Relaxed structures from a DFT study of these cases:
- (ethylcyclopentadienyl)(pyrrolyl)ruthenium adsorbed on β-Si3N4(0001) with 6.0 OH and 6.0 NH per nm²
- the reaction O-H* + Ru(EtCp)(NC4H4) → O-Ru(EtCp)* + pyrrole (Ru(EtCp)(NC4H4) = (ethylcyclopentadienyl)(pyrrolyl)ruthenium) on β-Si3N4(0001) with 6.0 OH and 6.0 NH per nm²
- the reaction N-H* + Ru(EtCp)(NC4H4) → N-Ru(EtCp)* + pyrrole (Ru(EtCp)(NC4H4) = (ethylcyclopentadienyl)(pyrrolyl)ruthenium) on β-Si3N4(0001) with 6.0 OH and 6.0 NH per nm²

They can include metastable forms and reference structures, such as a clean host or a free molecule. Learned potentials proposed many of the starting structures, and made any amorphous part.

A slab (C11H49N61O9RuSi45), relaxed in r2SCAN+rVV10 with the first 60 atoms held:
176
Lattice="13.1581 0 0 -6.5791 11.3953 0 0 0 30" pbc="T T F"
H 10.907 0.976 6
H 6.859 1.361 6
H 1.971 1.461 6
H 4.328 4.775 6
H 0.28 5.159 6
H 8.55 5.26 6
H -2.251 8.573 6
H 6.859 8.958 6
H 1.971 9.058 6
H 4.546 1.866 6.36
H -0.657 2.727 6.36
H 9.268 3.005 6.359
H -2.033 5.664 6.36
H 5.922 6.525 6.36
H 2.69 6.803 6.359
H 4.546 9.463 6.36
H -0.657 10.323 6.36
H -3.89 10.602 6.359
N 8.772 0 7.197
Si 10.487 0.212 7.197
Si 7.731 1.378 7.197
Si 1.52 2.207 7.197
N -0.203 2.392 7.197
N 4.609 2.426 7.197
N 8.752 2.779 7.197
N 2.193 3.798 7.197
Si 3.908 4.011 7.197
Si 1.152 5.177 7.197
Si 8.099 6.006 7.197
N -1.97 6.225 7.197
N 6.376 6.19 7.197
N 2.173 6.577 7.197
N -4.386 7.597 7.197
Si -2.672 7.809 7.197
Si 7.731 8.975 7.197
Si 1.52 9.804 7.197
N -0.203 9.989 7.197
N 4.609 10.023 7.197
N -4.406 10.375 7.197
N 4.386 0 8.649
N 10.985 1.02 8.649
N 1.97 1.372 8.649
N 6.782 1.406 8.649
Si 5.059 1.591 8.649
Si -1.152 2.42 8.649
Si 9.251 3.586 8.649
N -2.193 3.798 8.649
N 4.406 4.818 8.649
N 0.203 5.205 8.649
N 8.549 5.171 8.649
Si -1.52 5.39 8.649
Si 5.427 6.218 8.649
Si 2.672 7.384 8.649
N 4.386 7.597 8.649
N -2.173 8.617 8.649
N 1.97 8.969 8.649
N 6.782 9.003 8.649
Si 5.059 9.188 8.649
Si -1.152 10.017 8.649
Si -3.908 11.183 8.649
N 8.772 0.002 10.122
Si 10.492 0.201 10.099
Si 7.739 1.392 10.101
Si 1.505 2.209 10.099
N -0.22 2.4 10.1
N 4.614 2.405 10.103
N 8.77 2.789 10.098
N 2.193 3.798 10.123
Si 3.914 3.993 10.099
Si 1.161 5.189 10.099
Si 8.084 6.007 10.096
N -1.963 6.212 10.103
N 6.357 6.191 10.1
N 2.188 6.588 10.099
N 8.769 7.596 10.113
Si -2.669 7.8 10.103
Si 7.739 8.987 10.094
Si 1.506 9.807 10.097
N -0.22 9.99 10.099
N 4.612 10.007 10.098
N -4.396 10.388 10.099
N 8.522 5.17 11.544
N 1.971 8.98 11.54
N 6.793 9.023 11.54
N 11.001 0.996 11.551
N 1.94 1.375 11.551
N 6.802 1.431 11.554
Si 5.081 1.579 11.567
Si -1.164 2.411 11.563
Si 9.25 3.603 11.559
N 4.415 4.788 11.552
N 0.223 5.231 11.554
Si -1.498 5.398 11.57
Si 5.415 6.198 11.563
Si 2.67 7.404 11.559
N -2.181 8.599 11.556
Si 5.074 9.182 11.557
Si -1.161 9.997 11.568
Si -3.914 11.199 11.562
N -2.188 3.808 11.665
N 4.39 7.592 11.662
N -2.196 11.391 11.664
N -0.144 9.989 12.93
Si 10.475 0.223 13.018
Si 7.733 1.357 13.024
Si 1.535 2.216 13.017
N -0.168 2.427 12.971
N 4.566 2.438 12.971
N 8.773 2.727 12.96
Si 3.892 4.014 13.019
Si 1.157 5.16 13.019
Si 8.115 6.011 13.007
N 6.408 6.204 12.973
N -1.999 6.26 12.985
N 2.187 6.532 12.968
Si -2.687 7.837 13.035
Si 7.725 8.946 13.001
Si 1.538 9.814 13.007
N 4.57 10.037 12.969
N -4.417 10.332 12.97
N 8.763 7.589 13.114
N 8.78 -0.001 13.156
N 2.194 3.796 13.159
H 4.12 1.812 13.64
H 9.542 2.638 13.623
H -0.47 3.146 13.628
H -2.48 5.636 13.634
H 2.961 6.439 13.625
H 6.111 6.93 13.626
H 4.082 9.417 13.616
H -3.637 10.203 13.617
H -0.537 10.4 13.777
H 1.851 0.408 14.181
H 11.862 1.404 14.226
H 8.464 4.232 14.233
H 5.271 5.201 14.225
H -0.561 5.77 14.212
H 1.867 8.029 14.218
H 5.992 9.534 14.186
O 10.95 1.083 14.323
O 2.038 1.357 14.316
O 6.787 1.391 14.345
H 6.047 2.011 14.251
O 4.358 4.881 14.323
O 0.171 5.137 14.321
O 8.645 5.184 14.314
O 6.729 8.907 14.298
O 2.065 8.976 14.314
O -2.404 8.695 14.369
H -1.622 9.132 14.784
H 3.876 0.149 15.677
N -0.894 10.381 15.803
H -4.508 8.65 16.177
C -1.803 11.336 16.236
H 1.032 9.791 16.532
H 6.901 10.328 16.638
C 0.166 10.413 16.695
H -2.405 7.166 16.902
H -4.682 11.053 16.991
C -4.747 8.897 17.214
C -5.387 10.276 17.293
C 5.255 0.586 17.406
H 7.685 8.141 17.539
C -0.064 11.389 17.699
C -2.447 7.815 17.764
Ru -1.633 9.825 17.759
H 4.763 1.378 17.946
C -3.506 8.742 18.034
H -5.721 10.508 18.307
H 7.177 0.242 18.512
C -1.465 7.919 18.792
H -0.552 7.347 18.861
C -3.156 9.429 19.242
C -1.9 8.927 19.707
H -3.737 10.203 19.719
H -1.379 9.247 20.596

A slab (C7H44N60O9RuSi45), relaxed in r2SCAN+rVV10 with the first 60 atoms held:
166
Lattice="13.1581 0 0 -6.5791 11.3953 0 0 0 30" pbc="T T F"
H 10.907 0.976 6
H 6.859 1.361 6
H 1.971 1.461 6
H 4.328 4.775 6
H 0.28 5.159 6
H 8.55 5.26 6
H -2.251 8.573 6
H 6.859 8.958 6
H 1.971 9.058 6
H 4.546 1.866 6.36
H -0.657 2.727 6.36
H 9.268 3.005 6.359
H -2.033 5.664 6.36
H 5.922 6.525 6.36
H 2.69 6.803 6.359
H 4.546 9.463 6.36
H -0.657 10.323 6.36
H -3.89 10.602 6.359
N 8.772 0 7.197
Si 10.487 0.212 7.197
Si 7.731 1.378 7.197
Si 1.52 2.207 7.197
N -0.203 2.392 7.197
N 4.609 2.426 7.197
N 8.752 2.779 7.197
N 2.193 3.798 7.197
Si 3.908 4.011 7.197
Si 1.152 5.177 7.197
Si 8.099 6.006 7.197
N -1.97 6.225 7.197
N 6.376 6.19 7.197
N 2.173 6.577 7.197
N -4.386 7.597 7.197
Si -2.672 7.809 7.197
Si 7.731 8.975 7.197
Si 1.52 9.804 7.197
N -0.203 9.989 7.197
N 4.609 10.023 7.197
N -4.406 10.375 7.197
N 4.386 0 8.649
N 10.985 1.02 8.649
N 1.97 1.372 8.649
N 6.782 1.406 8.649
Si 5.059 1.591 8.649
Si -1.152 2.42 8.649
Si 9.251 3.586 8.649
N -2.193 3.798 8.649
N 4.406 4.818 8.649
N 0.203 5.205 8.649
N 8.549 5.171 8.649
Si -1.52 5.39 8.649
Si 5.427 6.218 8.649
Si 2.672 7.384 8.649
N 4.386 7.597 8.649
N -2.173 8.617 8.649
N 1.97 8.969 8.649
N 6.782 9.003 8.649
Si 5.059 9.188 8.649
Si -1.152 10.017 8.649
Si -3.908 11.183 8.649
N 8.769 -0.001 10.123
Si 10.488 0.203 10.1
Si 7.734 1.389 10.097
Si 1.509 2.209 10.099
N -0.22 2.39 10.101
N 4.614 2.408 10.1
N 8.761 2.788 10.096
N 2.193 3.801 10.106
Si 3.912 3.997 10.097
Si 1.162 5.188 10.098
Si 8.084 6.009 10.095
N -1.972 6.202 10.099
N 6.361 6.203 10.096
N 2.188 6.591 10.099
N -4.387 7.599 10.122
Si -2.666 7.791 10.095
Si 7.744 8.995 10.097
Si 1.503 9.805 10.097
N -0.223 9.994 10.102
N 4.614 10.01 10.101
N -4.387 10.39 10.115
N 1.965 1.389 11.539
N 6.79 1.422 11.547
N 4.424 4.797 11.54
N 0.217 5.234 11.543
N 8.524 5.169 11.543
N -2.164 8.585 11.549
N 1.941 8.973 11.549
N 6.804 9.04 11.549
N 10.977 1.002 11.56
Si 5.065 1.589 11.569
Si -1.144 2.397 11.577
Si 9.249 3.599 11.553
Si -1.499 5.367 11.556
Si 5.416 6.204 11.557
Si 2.666 7.4 11.563
Si 5.081 9.187 11.561
Si -1.172 10.002 11.561
Si -3.927 11.22 11.589
N 10.965 3.783 11.655
N 4.389 7.602 11.663
N -2.2 11.39 11.676
N -0.132 2.377 12.941
Si 10.459 0.223 13.005
Si 7.718 1.359 13.01
Si 1.562 2.212 13.039
N 4.576 2.449 12.979
N 8.75 2.733 12.962
Si 3.89 4.028 13.009
Si 1.144 5.153 13.015
Si 8.115 6.006 13.007
N -2.019 6.216 12.959
N 6.416 6.215 12.96
N 2.171 6.544 12.97
Si -2.677 7.79 13.004
Si 7.727 8.939 13.019
Si 1.525 9.807 13.013
N -0.179 10.011 12.975
N 4.555 10.041 12.975
N -4.389 10.326 13.038
N 2.201 3.822 13.089
N -4.38 7.589 13.146
N 2.179 11.39 13.152
H 4.034 1.846 13.61
H 9.533 2.646 13.608
H -2.46 5.592 13.632
H 2.949 6.426 13.621
H 6.112 6.932 13.619
H 4.054 9.411 13.602
H -3.525 10.105 13.556
H -0.478 10.74 13.623
H -0.595 2.639 13.802
H 5.957 9.511 14.15
H 5.978 1.929 14.199
H 8.436 4.226 14.224
H 5.269 5.202 14.239
H 1.893 8.022 14.215
H -1.282 8.995 14.163
O 10.931 1.122 14.308
O 6.741 1.331 14.317
O 2.177 1.459 14.287
O 4.349 4.903 14.311
O 0.196 5.152 14.34
O 8.626 5.175 14.318
H -0.532 5.786 14.268
O -2.183 8.646 14.302
O 6.667 8.85 14.258
O 2.054 8.978 14.318
H 10.47 0.885 15.118
Ru -4.536 11.164 15.304
H -4.279 7.692 15.61
H 6.525 7.672 16.473
C -4.495 7.997 16.633
H -2.308 9.97 16.634
C -4.481 9.492 16.755
C -3.316 10.321 16.802
H 6.528 10.058 16.928
H 7.436 6.263 17.012
C -5.594 10.361 16.958
C 2.882 0.276 17.136
C 7.363 7.348 17.091
C 1.458 0.302 17.227
H -3.665 7.611 17.235
H 3.547 1.12 17.252
H 0.847 1.17 17.43
H 7.136 7.6 18.13

A slab (C7H44N60O9RuSi45), relaxed in r2SCAN+rVV10 with the first 60 atoms held:
166
Lattice="13.1581 0 0 -6.5791 11.3953 0 0 0 30" pbc="T T F"
H 10.907 0.976 6
H 6.859 1.361 6
H 1.971 1.461 6
H 4.328 4.775 6
H 0.28 5.159 6
H 8.55 5.26 6
H -2.251 8.573 6
H 6.859 8.958 6
H 1.971 9.058 6
H 4.546 1.866 6.36
H -0.657 2.727 6.36
H 9.268 3.005 6.359
H -2.033 5.664 6.36
H 5.922 6.525 6.36
H 2.69 6.803 6.359
H 4.546 9.463 6.36
H -0.657 10.323 6.36
H -3.89 10.602 6.359
N 8.772 0 7.197
Si 10.487 0.212 7.197
Si 7.731 1.378 7.197
Si 1.52 2.207 7.197
N -0.203 2.392 7.197
N 4.609 2.426 7.197
N 8.752 2.779 7.197
N 2.193 3.798 7.197
Si 3.908 4.011 7.197
Si 1.152 5.177 7.197
Si 8.099 6.006 7.197
N -1.97 6.225 7.197
N 6.376 6.19 7.197
N 2.173 6.577 7.197
N -4.386 7.597 7.197
Si -2.672 7.809 7.197
Si 7.731 8.975 7.197
Si 1.52 9.804 7.197
N -0.203 9.989 7.197
N 4.609 10.023 7.197
N -4.406 10.375 7.197
N 4.386 0 8.649
N 10.985 1.02 8.649
N 1.97 1.372 8.649
N 6.782 1.406 8.649
Si 5.059 1.591 8.649
Si -1.152 2.42 8.649
Si 9.251 3.586 8.649
N -2.193 3.798 8.649
N 4.406 4.818 8.649
N 0.203 5.205 8.649
N 8.549 5.171 8.649
Si -1.52 5.39 8.649
Si 5.427 6.218 8.649
Si 2.672 7.384 8.649
N 4.386 7.597 8.649
N -2.173 8.617 8.649
N 1.97 8.969 8.649
N 6.782 9.003 8.649
Si 5.059 9.188 8.649
Si -1.152 10.017 8.649
Si -3.908 11.183 8.649
N 8.769 -0.001 10.123
Si 10.489 0.203 10.1
Si 7.734 1.389 10.097
Si 1.509 2.21 10.099
N -0.22 2.389 10.101
N 4.614 2.408 10.099
N 8.76 2.788 10.095
N 2.193 3.801 10.105
Si 3.911 3.997 10.096
Si 1.162 5.189 10.098
Si 8.084 6.009 10.095
N -1.973 6.202 10.098
N 6.362 6.203 10.095
N 2.188 6.591 10.099
N -4.388 7.599 10.122
Si -2.667 7.791 10.094
Si 7.743 8.995 10.098
Si 1.503 9.805 10.097
N -0.224 9.994 10.102
N 4.616 10.01 10.102
N -4.387 10.391 10.116
N 1.964 1.391 11.542
N 6.789 1.421 11.547
N 4.424 4.798 11.538
N 0.216 5.237 11.542
N 8.525 5.17 11.544
N -2.166 8.584 11.548
N 1.94 8.974 11.55
N 10.977 1.001 11.56
Si 5.063 1.589 11.569
Si -1.144 2.396 11.577
Si 9.248 3.6 11.552
Si -1.5 5.365 11.554
Si 5.417 6.205 11.556
Si 2.667 7.402 11.563
N 6.807 9.04 11.553
Si 5.083 9.188 11.563
Si -1.174 10.001 11.561
Si -3.93 11.22 11.592
N 10.965 3.782 11.652
N 4.391 7.602 11.663
N -2.202 11.389 11.678
N -0.133 2.379 12.941
Si 10.459 0.222 13.006
Si 7.718 1.36 13.009
Si 1.561 2.22 13.038
N 4.575 2.452 12.978
N 8.751 2.731 12.96
Si 3.889 4.031 13.006
Si 1.143 5.159 13.013
Si 8.115 6.004 13.01
N -2.021 6.211 12.957
N 6.416 6.211 12.959
N 2.171 6.549 12.971
Si -2.679 7.783 13.001
Si 7.727 8.935 13.025
Si 1.524 9.807 13.014
N -0.18 10.012 12.975
N 4.555 10.041 12.975
N -4.393 10.33 13.045
N 2.2 3.829 13.082
N -4.379 7.587 13.155
N 2.178 11.39 13.154
H 4.031 1.851 13.61
H 9.532 2.648 13.607
H -2.465 5.586 13.628
H 2.949 6.427 13.62
H 6.114 6.931 13.616
H 4.057 9.41 13.603
H -3.526 10.096 13.554
H -0.48 10.739 13.625
H -0.598 2.639 13.802
H -1.274 8.994 14.13
H 5.977 1.936 14.19
H 8.432 4.223 14.226
H 5.268 5.206 14.233
H 1.891 8.022 14.212
H 5.962 9.49 14.173
O 10.93 1.122 14.309
O 6.739 1.338 14.316
O 2.179 1.485 14.294
O 4.348 4.906 14.309
O 0.196 5.157 14.339
O 8.626 5.17 14.319
H -0.536 5.786 14.263
O -2.17 8.641 14.29
O 6.661 8.817 14.257
O 2.049 8.978 14.32
H 10.464 0.888 15.117
Ru -4.517 11.183 15.299
H -3.902 8.534 16.339
H -1.428 9.668 16.29
H 5.248 0.031 16.372
C -4.165 9.535 16.647
H 6.768 9.49 16.678
C -5.477 10.046 16.82
C -1.745 10.539 16.862
C -3.236 10.611 16.863
C 1.199 0.043 17.185
C 2.58 0.387 17.231
H 0.37 0.711 17.368
H 2.991 1.365 17.443
C -1.198 10.442 18.29
H -0.11 10.372 18.28
H -1.591 9.558 18.796
H -1.479 11.317 18.878

A slab (C7H44N60O9RuSi45), relaxed in r2SCAN+rVV10 with the first 60 atoms held:
166
Lattice="13.1581 0 0 -6.5791 11.3953 0 0 0 30" pbc="T T F"
H 10.907 0.976 6
H 6.859 1.361 6
H 1.971 1.461 6
H 4.328 4.775 6
H 0.28 5.159 6
H 8.55 5.26 6
H -2.251 8.573 6
H 6.859 8.958 6
H 1.971 9.058 6
H 4.546 1.866 6.36
H -0.657 2.727 6.36
H 9.268 3.005 6.359
H -2.033 5.664 6.36
H 5.922 6.525 6.36
H 2.69 6.803 6.359
H 4.546 9.463 6.36
H -0.657 10.323 6.36
H -3.89 10.602 6.359
N 8.772 0 7.197
Si 10.487 0.212 7.197
Si 7.731 1.378 7.197
Si 1.52 2.207 7.197
N -0.203 2.392 7.197
N 4.609 2.426 7.197
N 8.752 2.779 7.197
N 2.193 3.798 7.197
Si 3.908 4.011 7.197
Si 1.152 5.177 7.197
Si 8.099 6.006 7.197
N -1.97 6.225 7.197
N 6.376 6.19 7.197
N 2.173 6.577 7.197
N -4.386 7.597 7.197
Si -2.672 7.809 7.197
Si 7.731 8.975 7.197
Si 1.52 9.804 7.197
N -0.203 9.989 7.197
N 4.609 10.023 7.197
N -4.406 10.375 7.197
N 4.386 0 8.649
N 10.985 1.02 8.649
N 1.97 1.372 8.649
N 6.782 1.406 8.649
Si 5.059 1.591 8.649
Si -1.152 2.42 8.649
Si 9.251 3.586 8.649
N -2.193 3.798 8.649
N 4.406 4.818 8.649
N 0.203 5.205 8.649
N 8.549 5.171 8.649
Si -1.52 5.39 8.649
Si 5.427 6.218 8.649
Si 2.672 7.384 8.649
N 4.386 7.597 8.649
N -2.173 8.617 8.649
N 1.97 8.969 8.649
N 6.782 9.003 8.649
Si 5.059 9.188 8.649
Si -1.152 10.017 8.649
Si -3.908 11.183 8.649
N 8.774 0.004 10.119
Si 10.493 0.2 10.099
Si 7.738 1.391 10.101
Si 1.505 2.209 10.099
N -0.221 2.401 10.1
N 4.614 2.406 10.102
N 8.767 2.79 10.099
N 2.193 3.798 10.124
Si 3.915 3.994 10.099
Si 1.161 5.19 10.099
Si 8.082 6.006 10.096
N -1.967 6.21 10.1
N 6.357 6.192 10.1
N 2.187 6.59 10.1
N 8.767 7.595 10.117
Si -2.672 7.799 10.1
Si 7.738 8.987 10.097
Si 1.509 9.808 10.097
N -0.217 9.991 10.099
N 4.617 10.008 10.1
N -4.398 10.389 10.099
N 8.52 5.169 11.547
N -2.189 8.602 11.548
N 1.981 8.988 11.54
N 6.799 9.025 11.55
N 11.002 0.996 11.55
N 1.938 1.374 11.552
N 6.799 1.429 11.554
Si 5.079 1.579 11.567
Si -1.165 2.411 11.562
Si 9.245 3.599 11.562
N 4.415 4.79 11.552
N 0.22 5.229 11.552
Si -1.502 5.395 11.565
Si 5.413 6.2 11.562
Si 2.669 7.409 11.559
Si 5.078 9.184 11.562
Si -1.162 9.994 11.563
Si -3.912 11.199 11.561
N -2.193 3.804 11.667
N 4.391 7.595 11.663
N -2.196 11.391 11.656
N -0.139 9.987 12.919
Si 10.477 0.224 13.018
Si 7.723 1.344 13.028
Si 1.536 2.219 13.018
N -0.168 2.429 12.97
N 4.562 2.44 12.969
N 8.76 2.725 12.967
Si 3.89 4.017 13.019
Si 1.154 5.165 13.016
Si 8.114 6.013 13.008
N 6.409 6.214 12.971
N -2.009 6.257 12.972
N 2.182 6.536 12.965
Si -2.681 7.841 13.031
Si 7.733 8.951 13.013
Si 1.54 9.815 13.01
N 4.577 10.04 12.975
N -4.4 10.329 12.973
N 8.768 7.589 13.142
N 8.784 -0.001 13.15
N 2.19 3.801 13.157
H 4.114 1.816 13.639
H 9.538 2.621 13.619
H -0.472 3.149 13.625
H -2.476 5.634 13.63
H 2.951 6.452 13.63
H 6.109 6.941 13.621
H 4.091 9.42 13.624
H -3.618 10.227 13.62
H -0.621 10.191 13.785
H 1.875 0.423 14.208
H 11.861 1.412 14.22
H 8.449 4.202 14.173
H 5.271 5.206 14.217
H -0.548 5.805 14.224
H 1.838 8.043 14.248
H 6.011 9.546 14.219
O 10.948 1.093 14.319
O 2.045 1.375 14.32
O 6.772 1.358 14.349
H 6.037 1.984 14.26
O 4.359 4.886 14.32
O 0.168 5.151 14.323
O 8.62 5.154 14.308
O -2.217 8.733 14.303
O 6.748 8.917 14.318
O 2.054 8.986 14.323
H -2.883 5.42 16.118
Ru -2.015 8.104 16.129
H 8.031 6.891 16.329
H -0.289 5.931 16.764
C -2.52 6.195 16.777
H -4.935 9.37 16.839
C -1.155 6.463 17.131
C 8.316 7.261 17.317
C -3.357 7.167 17.437
H 6.691 8.684 17.366
C 7.767 8.664 17.537
H 7.871 6.569 18.044
C -1.144 7.581 18.02
C -2.485 8.012 18.205
H -0.264 8.059 18.422
H -5.204 9.015 18.553
H -2.791 8.88 18.769

A slab (C7H44N60O9RuSi45), relaxed in r2SCAN+rVV10 with the first 60 atoms held:
166
Lattice="13.1581 0 0 -6.5791 11.3953 0 0 0 30" pbc="T T F"
H 10.907 0.976 6
H 6.859 1.361 6
H 1.971 1.461 6
H 4.328 4.775 6
H 0.28 5.159 6
H 8.55 5.26 6
H -2.251 8.573 6
H 6.859 8.958 6
H 1.971 9.058 6
H 4.546 1.866 6.36
H -0.657 2.727 6.36
H 9.268 3.005 6.359
H -2.033 5.664 6.36
H 5.922 6.525 6.36
H 2.69 6.803 6.359
H 4.546 9.463 6.36
H -0.657 10.323 6.36
H -3.89 10.602 6.359
N 8.772 0 7.197
Si 10.487 0.212 7.197
Si 7.731 1.378 7.197
Si 1.52 2.207 7.197
N -0.203 2.392 7.197
N 4.609 2.426 7.197
N 8.752 2.779 7.197
N 2.193 3.798 7.197
Si 3.908 4.011 7.197
Si 1.152 5.177 7.197
Si 8.099 6.006 7.197
N -1.97 6.225 7.197
N 6.376 6.19 7.197
N 2.173 6.577 7.197
N -4.386 7.597 7.197
Si -2.672 7.809 7.197
Si 7.731 8.975 7.197
Si 1.52 9.804 7.197
N -0.203 9.989 7.197
N 4.609 10.023 7.197
N -4.406 10.375 7.197
N 4.386 0 8.649
N 10.985 1.02 8.649
N 1.97 1.372 8.649
N 6.782 1.406 8.649
Si 5.059 1.591 8.649
Si -1.152 2.42 8.649
Si 9.251 3.586 8.649
N -2.193 3.798 8.649
N 4.406 4.818 8.649
N 0.203 5.205 8.649
N 8.549 5.171 8.649
Si -1.52 5.39 8.649
Si 5.427 6.218 8.649
Si 2.672 7.384 8.649
N 4.386 7.597 8.649
N -2.173 8.617 8.649
N 1.97 8.969 8.649
N 6.782 9.003 8.649
Si 5.059 9.188 8.649
Si -1.152 10.017 8.649
Si -3.908 11.183 8.649
N 8.773 0.004 10.119
Si 10.493 0.2 10.099
Si 7.738 1.391 10.101
Si 1.505 2.209 10.099
N -0.221 2.401 10.099
N 4.614 2.406 10.102
N 8.767 2.79 10.099
N 2.193 3.798 10.124
Si 3.915 3.994 10.099
Si 1.161 5.19 10.099
Si 8.082 6.006 10.097
N -1.967 6.21 10.1
N 6.357 6.192 10.1
N 2.187 6.59 10.1
N 8.766 7.595 10.117
Si -2.672 7.798 10.1
Si 7.738 8.987 10.097
Si 1.51 9.809 10.097
N -0.217 9.991 10.099
N 4.618 10.008 10.1
N -4.398 10.389 10.098
N 8.52 5.169 11.547
N -2.19 8.602 11.547
N 1.982 8.989 11.54
N 11.001 0.997 11.55
N 1.938 1.374 11.552
N 6.799 1.429 11.554
Si 5.079 1.579 11.567
Si -1.165 2.411 11.562
Si 9.245 3.599 11.562
N 4.415 4.79 11.552
N 0.22 5.229 11.552
Si -1.502 5.395 11.565
Si 5.413 6.2 11.562
Si 2.67 7.409 11.559
N 6.799 9.025 11.55
Si 5.078 9.185 11.563
Si -1.162 9.994 11.563
Si -3.912 11.199 11.561
N -2.193 3.805 11.666
N 4.391 7.595 11.663
N -2.196 11.39 11.655
N -0.139 9.985 12.919
Si 10.476 0.224 13.017
Si 7.722 1.345 13.029
Si 1.535 2.219 13.018
N -0.168 2.43 12.969
N 4.56 2.439 12.968
N 8.761 2.724 12.966
Si 3.889 4.016 13.019
Si 1.154 5.165 13.016
Si 8.114 6.013 13.008
N 6.408 6.214 12.971
N -2.009 6.257 12.972
N 2.182 6.536 12.964
Si -2.681 7.841 13.03
Si 7.733 8.951 13.013
Si 1.54 9.815 13.01
N 4.577 10.041 12.975
N -4.4 10.329 12.973
N 8.783 -0.001 13.149
N 8.768 7.589 13.143
N 2.19 3.801 13.158
H 4.115 1.814 13.639
H 9.538 2.621 13.619
H -0.474 3.147 13.626
H -2.476 5.633 13.63
H 2.949 6.455 13.631
H 6.108 6.94 13.621
H 4.094 9.421 13.626
H -3.618 10.228 13.62
H -0.628 10.162 13.788
H 1.875 0.423 14.207
H 11.859 1.406 14.229
H 8.448 4.201 14.172
H 5.272 5.204 14.219
H -0.547 5.807 14.227
H 6.015 9.548 14.224
O 10.944 1.092 14.32
O 2.043 1.375 14.32
H 6.041 1.987 14.266
O 4.359 4.884 14.321
O 0.169 5.152 14.324
O 8.618 5.153 14.308
H 1.832 8.047 14.257
O -2.216 8.734 14.302
O 6.749 8.917 14.32
O 2.052 8.989 14.326
O 6.774 1.36 14.352
H -2.94 5.45 16.123
Ru -2.02 8.115 16.132
H 8.004 6.963 16.34
H -0.335 5.911 16.764
C -2.561 6.218 16.782
H -4.924 9.437 16.846
C -1.19 6.46 17.132
C 8.298 7.327 17.328
C -3.377 7.205 17.443
H 6.696 8.776 17.39
C 7.773 8.74 17.549
C -1.155 7.578 18.021
H 7.843 6.642 18.055
C -2.488 8.033 18.211
H -0.266 8.039 18.422
H -5.183 9.09 18.563
H -2.776 8.907 18.775
